Relaxed surfaces of SnZr3O8 (P1)

Miller indices refer to the conventional cell with roughly a = 5.2 Å, b = 5.2 Å, c = 5.3 Å, alpha = 90.0°, beta = 98.8°, gamma = 90.0°. A slab's termination, or an adsorbate's site, needn't be the most stable one. Unless it was free, the lattice is the bulk crystal's, which may come from another functional.

A (-111) slab (32 O, 4 Sn and 12 Zr atoms), relaxed in r2SCAN with the first 21 atoms held:
48
Lattice="7.0226 0 0 -3.46 6.5313 0 0 0 26.7166" pbc="T T F"
O -2.125 6.397 10.99
Zr 3.411 0.841 11.479
O -0.427 2.837 11.746
Zr -1.885 4.365 11.683
Sn 1.394 3.849 11.906
O 0.048 5.363 11.868
Zr -0.257 0.833 12.031
O 3.037 4.968 12.403
O 1.891 1.925 12.518
O 4.843 1.128 13.011
O -1.811 4.475 13.705
O 0.223 0.425 13.988
O 1.189 3.937 14.093
Zr 3.266 4.913 14.582
O 2.887 0.378 14.849
Zr 1.429 1.905 14.785
Sn 4.709 1.389 15.009
O 3.363 2.904 14.971
Zr -0.403 4.905 15.133
O -0.671 2.508 15.505
O 1.746 5.996 15.62
O 1.98 3.083 7.506
O 0.194 5.495 7.91
O 5.136 2.198 7.963
Zr 0.252 3.278 8.404
O 3.408 5.296 8.356
Zr 5.287 0.25 8.569
O 0.336 1.182 8.597
Zr 3.502 3.226 8.837
Sn -1.749 6.208 8.818
O 3.166 1.014 9.375
O -1.487 4.296 9.496
O 1.555 3.652 9.927
O 5.391 0.371 10.559
O 3.908 2.893 10.935
O -2.333 5.234 16.129
O 1.537 2.025 16.803
O 0.122 4.463 17.078
O 4.559 1.477 17.228
Zr -0.412 2.465 17.807
Zr 1.295 5.991 17.754
O 2.716 4.482 18.099
Sn -2.366 5.451 18.114
O 6.668 0.378 18.262
Zr 2.771 2.414 18.283
O 2.797 0.043 18.578
O 5.085 3.575 18.729
O 1.062 2.568 19.215

A (111) slab (32 O, 4 Sn and 12 Zr atoms), relaxed in r2SCAN with the first 20 atoms held:
48
Lattice="7.1517 0 0 -3.0505 6.7856 0 0 0 25.9392" pbc="T T F"
O 3.494 5.871 10.859
Sn 3.282 2.542 11.444
O -0.285 5.184 11.384
Zr 1.534 6.143 11.4
Zr -1.845 6.541 11.471
Zr -0.109 3.023 11.698
O 1.87 3.847 12.153
O 5.014 3.139 12.291
O 2.964 0.808 12.547
O -0.037 1.173 12.574
O -2.202 5.676 13.365
O 1.95 6.234 13.491
O -0.112 3.623 13.792
O 3.26 2.935 14.317
Zr 5.079 3.895 14.333
Sn 6.827 0.293 14.377
Zr 1.7 4.293 14.404
Zr 3.436 0.775 14.63
O 5.416 1.598 15.085
O 1.407 0.891 15.224
O 0.755 3.349 7.484
O 4.937 4.061 7.724
O 2.987 1.36 7.793
O 6.416 0.65 8.141
Zr 1.099 1.667 8.475
Zr 4.711 2.02 8.521
Sn -0.334 4.643 8.565
Zr 3.533 5.303 8.845
O 1.446 5.425 9.204
O -1.631 6.122 9.204
O 3.46 3.41 9.629
O -0.682 2.98 9.664
O 4.434 1.127 10.362
O 1.435 1.708 10.511
O 3.493 5.33 15.416
O 0.465 5.722 15.48
O 1.432 3.439 16.219
O -1.622 3.966 16.31
O 3.435 1.388 16.744
Zr 1.408 1.589 17.225
O 6.745 0.656 17.313
Zr 5.266 2.203 17.355
Sn 0.252 4.865 17.377
Zr 3.891 5.247 17.518
O -1.301 6.134 17.893
O 1.989 5.491 18.096
O 0.005 2.983 18.198
O 4.174 3.474 18.433
